Relaxed surfaces of YHf3O3N3 (R-3)

Miller indices refer to the conventional cell with roughly a = 14.4 Å, c = 8.8 Å. A slab's termination, or an adsorbate's site, needn't be the most stable one. Unless it was free, the lattice is the bulk crystal's, which may come from another functional.

A (40-41) slab (48 Hf, 48 N, 48 O and 16 Y atoms), relaxed in r2SCAN:
160
Lattice="14.3588 0 0 7.0449 12.5118 0 0 0 26.3267" pbc="T T F"
N 12.326 11.439 7.615
O 7.183 2.2 7.771
N 16.08 11.305 7.813
N 10.799 1.926 8.006
O 3.724 2.346 8.029
N 14.185 2.291 8.137
O 14.063 8.347 8.081
N 15.912 5.03 8.209
O 10.923 8.358 8.213
N 19.34 11.505 8.206
Y 7.166 0.009 8.32
O 5.264 4.954 8.259
O 12.673 5.272 8.28
Y 14.219 0.042 8.64
Hf 3.904 0.128 8.622
Hf 1.729 2.937 8.627
Hf 12.413 3.136 8.574
Hf 14.459 6.342 8.636
Hf 8.972 2.7 8.724
Y 3.494 6.189 8.699
Y 10.701 6.283 8.707
O 8.572 7.104 8.741
Hf 12.291 9.781 8.707
Hf 17.597 12.437 8.681
Hf 5.539 2.994 8.843
Hf 15.671 9.619 8.766
N 5.288 7.655 8.964
Hf 6.776 6.215 9.07
Hf 19.633 9.716 9.124
Hf 9.075 9.236 9.185
N 7.326 10.281 9.297
N 1.965 0.73 9.431
O 7.478 4.17 9.463
O 10.253 4.221 9.53
O 16.108 7.539 9.499
N 10.512 10.709 9.469
N 5.422 0.915 9.678
O 17.51 9.834 9.718
N 8.809 1.064 9.793
O 14.183 10.501 9.776
N 12.571 2.951 10.608
O 14.136 6.199 10.647
N 16.121 3.214 10.687
N 5.053 3.374 10.892
O 10.819 6.662 10.874
O 18.197 12.456 10.925
O 14.009 0.041 10.984
N 3.627 6.02 10.961
N 6.903 6.466 11.108
O 12.35 9.075 11.076
N 8.847 9.053 11.201
Hf 1.569 1.174 11.322
O 5.464 9.542 11.257
Hf 10.858 4.113 11.524
Hf 16.107 6.987 11.545
Hf 7.342 10.536 11.47
Hf 5.078 7.374 11.558
Hf 5.362 1.288 11.653
Y 7.054 4.149 11.667
Y 14.265 4.115 11.67
Y 10.68 10.476 11.709
Hf 12.408 1.295 11.798
Hf 3.324 4.094 11.753
Hf 8.886 6.978 11.755
Y 17.761 10.471 11.771
Hf 8.989 0.909 11.853
Hf 12.61 7.177 11.898
Hf 13.912 10.366 11.939
O 15.751 11.303 12.015
N 7.255 1.963 12.245
N 12.47 11.754 12.21
O 3.338 1.661 12.342
N 10.556 2.251 12.329
O 14.537 8.216 12.332
O 8.857 11.756 12.389
N 9.119 4.925 12.463
O 17.42 8.319 12.471
N 12.393 5.089 12.6
O 14.33 2.094 12.756
N 15.945 5.327 12.754
N 5.324 7.106 13.573
O 6.939 10.339 13.571
N 8.876 7.344 13.727
O 12.412 0.677 13.937
O 3.849 4.114 13.855
N 12.15 7.508 13.864
O 6.733 4.217 13.995
N 10.714 10.182 13.998
O 17.931 10.772 13.984
N 8.799 0.679 14.117
N 14.014 10.47 14.082
O 5.518 1.131 14.312
Hf 7.357 2.067 14.388
Hf 8.66 5.257 14.428
Hf 8.861 11.138 14.528
Hf 12.28 11.525 14.474
Y 3.508 1.963 14.555
Y 10.589 1.957 14.618
Hf 12.384 5.455 14.572
Hf 17.945 8.339 14.573
Y 7.004 8.318 14.656
Y 14.215 8.284 14.659
Hf 15.907 11.146 14.673
Hf 16.191 5.06 14.769
Hf 5.162 5.446 14.781
Hf 10.412 8.32 14.803
Hf 13.927 1.897 14.856
Hf 19.701 11.259 15.004
O 15.806 2.891 15.07
N 12.422 3.38 15.126
N 14.367 5.967 15.219
O 8.919 3.358 15.251
O 7.26 12.392 15.343
N 17.642 6.413 15.366
N 16.216 9.06 15.434
O 10.117 12.489 15.402
O 10.45 5.771 15.453
N 19.507 9.219 15.64
O 7.133 6.234 15.68
N 8.698 9.482 15.719
N 12.461 11.369 16.533
O 7.086 1.932 16.55
O 3.759 2.599 16.609
N 15.847 11.518 16.649
O 5.161 4.894 16.828
O 11.016 8.212 16.796
N 10.757 1.724 16.857
O 13.792 8.263 16.864
N 19.304 11.703 16.896
N 13.943 2.153 17.029
Hf 12.194 3.197 17.142
Hf 1.636 2.718 17.202
Hf 14.493 6.218 17.257
N 15.981 4.778 17.363
Hf 15.73 9.439 17.484
Hf 8.978 2.652 17.619
Hf 5.598 2.814 17.561
O 12.697 5.329 17.586
Y 10.568 6.15 17.62
Y 17.775 6.244 17.628
Hf 12.297 9.733 17.603
Hf 10.717 12.508 17.646
Hf 6.811 6.091 17.691
Hf 19.54 9.496 17.699
Hf 17.365 12.305 17.705
Y 7.05 12.391 17.686
Hf 8.856 9.297 17.753
O 8.596 7.162 18.046
Y 14.103 12.424 18.007
N 1.929 0.928 18.121
O 10.346 4.076 18.113
N 5.357 7.403 18.118
O 16.006 7.479 18.068
O 7.207 4.086 18.245
N 7.085 10.142 18.189
O 17.545 10.087 18.298
N 10.47 10.507 18.321
N 5.189 1.128 18.513
O 14.086 10.234 18.556
N 8.943 0.994 18.712

A (11-20) slab (24 Hf, 24 N, 24 O and 8 Y atoms), relaxed in r2SCAN with the first 32 atoms held:
80
Lattice="8.7516 0 0 -2.9172 8.3674 0 0 0 28.6239" pbc="T T F"
Hf -1.35 3.986 11.55
Y 1.459 2.092 11.65
Y 4.376 6.276 11.65
Hf 4.267 0.197 11.749
N 3.746 2.414 11.845
N 6.663 5.945 11.83
N 0.71 4.253 11.877
Hf -1.607 7.405 13.177
N 6.544 3.3 13.288
Hf 1.567 5.415 13.34
Hf 7.441 1.334 13.392
N 3.627 4.999 13.407
O 5.452 0.732 13.451
O 4.926 7.57 13.491
O 0.909 1.144 13.692
Hf 4.484 3.15 13.682
O 0.383 7.155 13.728
N 0.829 4.192 14.896
O 3.3 1.944 14.996
Hf 4.524 6.071 15.058
O -2.009 6.426 15.072
Y 4.376 0 15.273
Y -1.459 4.184 15.273
O 7.843 1.941 15.473
Hf 1.31 2.296 15.488
O 2.534 6.423 15.55
N 5.006 4.175 15.649
O 5.452 1.212 16.818
Hf 1.35 5.217 16.864
O 4.926 7.223 16.854
O 0.909 0.797 17.054
O 0.383 7.635 17.095
O 5.655 5.519 7.439
N 6.609 0.02 7.702
O 3.7 2.246 7.838
Y 4.428 0.015 8.016
Hf 1.704 1.901 8.04
Y 7.202 4.246 8.049
O -0.321 2.363 8.132
O 2.038 6.2 8.342
Hf 4.166 6.511 8.288
N 2.022 0.055 8.444
Hf 7.193 1.028 9.419
O -0.453 5.423 9.481
O 1.997 3.004 9.671
O 6.246 3.419 9.776
N 5.147 7.516 9.835
Hf 4.231 2.839 9.886
O 3.775 4.938 9.906
N 5.1 0.871 9.962
Hf -1.549 7.174 9.992
Hf 1.627 5.203 10.108
N 7.914 1.756 11.43
N -0.705 8.3 11.449
N 2.083 6.619 11.481
Hf -1.587 7.056 17.086
Hf 4.223 2.956 17.215
N 2.167 3.348 17.172
N -0.698 5.052 17.238
Hf 7.45 0.935 17.336
N 2.111 6.009 18.637
N 5.142 4.149 18.701
N -0.828 2.404 18.785
Hf 1.548 8.226 18.829
N 3.76 1.8 19.024
Hf -1.519 4.438 18.993
Y 4.398 6.344 19.005
N -2.042 6.602 19.005
N 6.52 0.095 19.132
Y 1.5 1.975 19.097
Hf 7.358 1.352 20.44
Hf 4.232 3.325 20.36
O 2.065 3.483 20.519
Hf 1.649 5.489 20.487
N 0.722 7.516 20.554
O -0.509 5.072 20.664
Hf -1.238 7.195 20.745
N 0.481 0.519 20.773
O 3.698 5.41 20.892
O 5.91 2.618 21.174

A (0001) slab (48 Hf, 48 N, 48 O and 16 Y atoms), relaxed in r2SCAN:
160
Lattice="14.4927 0 0 7.2464 12.551 0 0 0 26.2031" pbc="T T F"
O 12.613 0.982 7.772
O 1.79 1.137 7.772
O 7.336 10.433 7.772
N 5.282 1.007 8.089
N 10.98 4.071 8.089
N 14.197 4.122 8.1
N 5.478 7.473 8.089
N 18.317 10.234 8.1
N 10.964 10.746 8.1
O 12.962 7.332 8.225
O 16.155 7.56 8.225
O 14.361 10.211 8.225
Y 0 0 8.392
Hf 14.705 6.057 8.649
Hf 12.386 9.339 8.649
Hf 16.387 9.707 8.649
Hf 3.529 0.299 8.706
Hf 12.469 2.907 8.706
Hf 15.914 3.017 8.733
Y 11.001 6.215 8.717
Y 18.102 6.42 8.717
Hf 5.74 9.345 8.706
Hf 9.148 9.812 8.733
Hf 18.416 12.273 8.733
Y 14.375 12.467 8.717
Hf 5.349 2.815 9.07
Hf 9.38 3.224 9.07
Hf 7.01 6.511 9.07
O 7.544 2.227 9.196
O 5.403 4.904 9.196
O 8.792 5.42 9.196
N 10.613 1.685 9.446
N 3.399 2.517 9.446
N 7.727 8.349 9.446
N 16.397 4.998 9.454
N 10.623 8.403 9.454
N 16.459 11.701 9.454
O 14.728 1.849 9.845
O 8.73 11.423 9.845
O 20.021 11.83 9.845
O 14.265 6.381 10.616
O 16.327 9.164 10.616
O 12.886 9.557 10.616
N 12.605 3.345 10.861
N 11.082 5.959 10.949
N 18.283 6.618 10.949
N 19.786 9.244 10.861
N 11.087 12.513 10.861
N 14.113 12.525 10.949
O 5.691 2.979 11.121
O 9.067 3.44 11.121
O 6.98 6.133 11.121
Hf 7.502 1.824 11.508
Hf 5.075 5.142 11.508
Hf 16.385 5.407 11.488
Hf 9.162 5.585 11.508
Hf 10.983 8.209 11.488
Hf 16.111 11.486 11.488
Y 3.573 2.079 11.663
Y 10.906 2.055 11.663
Hf 12.905 5.161 11.737
Y 7.26 8.417 11.663
Y 14.493 8.367 11.678
Hf 18.063 8.596 11.737
Hf 12.509 11.345 11.737
Hf 14.228 2.258 11.781
Hf 19.916 11.192 11.781
Hf 9.334 11.652 11.781
O 12.707 0.775 12.207
O 1.564 1.159 12.207
N 14.852 4.162 12.243
N 10.671 10.159 12.243
O 7.468 10.617 12.207
N 17.955 10.781 12.243
N 9.107 0.785 12.41
N 3.372 4.272 12.41
N 9.26 7.495 12.41
O 16.055 7.157 12.724
O 12.663 7.619 12.724
O 14.76 10.326 12.724
O 6.979 2.225 13.479
O 9.076 4.932 13.479
O 5.684 5.395 13.479
N 12.479 5.056 13.794
N 18.367 8.279 13.794
N 12.632 11.766 13.794
N 3.784 1.77 13.96
O 14.271 1.934 13.996
N 11.068 2.392 13.96
N 6.887 8.389 13.96
O 20.175 11.392 13.996
O 9.032 11.776 13.996
Hf 12.405 0.899 14.422
Hf 1.823 1.359 14.422
Hf 7.512 10.293 14.422
Hf 9.23 1.206 14.466
Hf 3.676 3.955 14.466
Y 14.479 4.134 14.54
Y 7.246 4.184 14.525
Hf 8.834 7.39 14.466
Y 10.833 10.496 14.54
Y 18.166 10.472 14.54
Hf 5.628 1.065 14.716
Hf 10.756 4.342 14.716
Hf 12.577 6.966 14.695
Hf 5.355 7.144 14.716
Hf 16.664 7.409 14.695
Hf 14.237 10.727 14.695
O 14.759 6.418 15.082
O 12.672 9.112 15.082
O 16.048 9.572 15.082
N 7.626 0.026 15.254
N 10.652 0.038 15.342
N 1.953 3.307 15.342
N 3.456 5.933 15.254
N 10.657 6.592 15.254
N 9.134 9.206 15.342
O 8.853 2.994 15.587
O 5.412 3.387 15.587
O 7.474 6.17 15.587
O 1.718 0.721 16.358
O 13.009 1.128 16.358
O 7.011 10.703 16.358
N 5.28 0.85 16.749
N 11.116 4.148 16.749
N 5.343 7.553 16.749
N 14.012 4.202 16.757
N 18.34 10.034 16.757
N 11.126 10.866 16.757
O 12.947 7.131 17.007
O 16.336 7.647 17.007
O 14.195 10.324 17.007
Hf 14.729 6.04 17.133
Hf 12.359 9.327 17.133
Hf 16.39 9.736 17.133
Y 7.364 0.084 17.486
Hf 3.323 0.278 17.47
Hf 12.591 2.739 17.47
Hf 15.999 3.206 17.497
Y 3.637 6.131 17.486
Y 10.738 6.336 17.486
Hf 5.825 9.534 17.47
Hf 9.27 9.644 17.497
Hf 18.21 12.252 17.497
Hf 5.352 2.845 17.554
Hf 9.353 3.212 17.554
Hf 7.034 6.494 17.554
Y 0 0 17.811
O 7.378 2.34 17.979
O 5.584 4.991 17.979
O 8.777 5.219 17.979
N 10.775 1.805 18.104
N 3.422 2.317 18.104
N 16.262 5.078 18.114
N 7.542 8.429 18.104
N 10.759 8.48 18.114
N 16.457 11.544 18.114
O 14.403 2.118 18.431
O 19.949 11.414 18.431
O 9.126 11.569 18.431
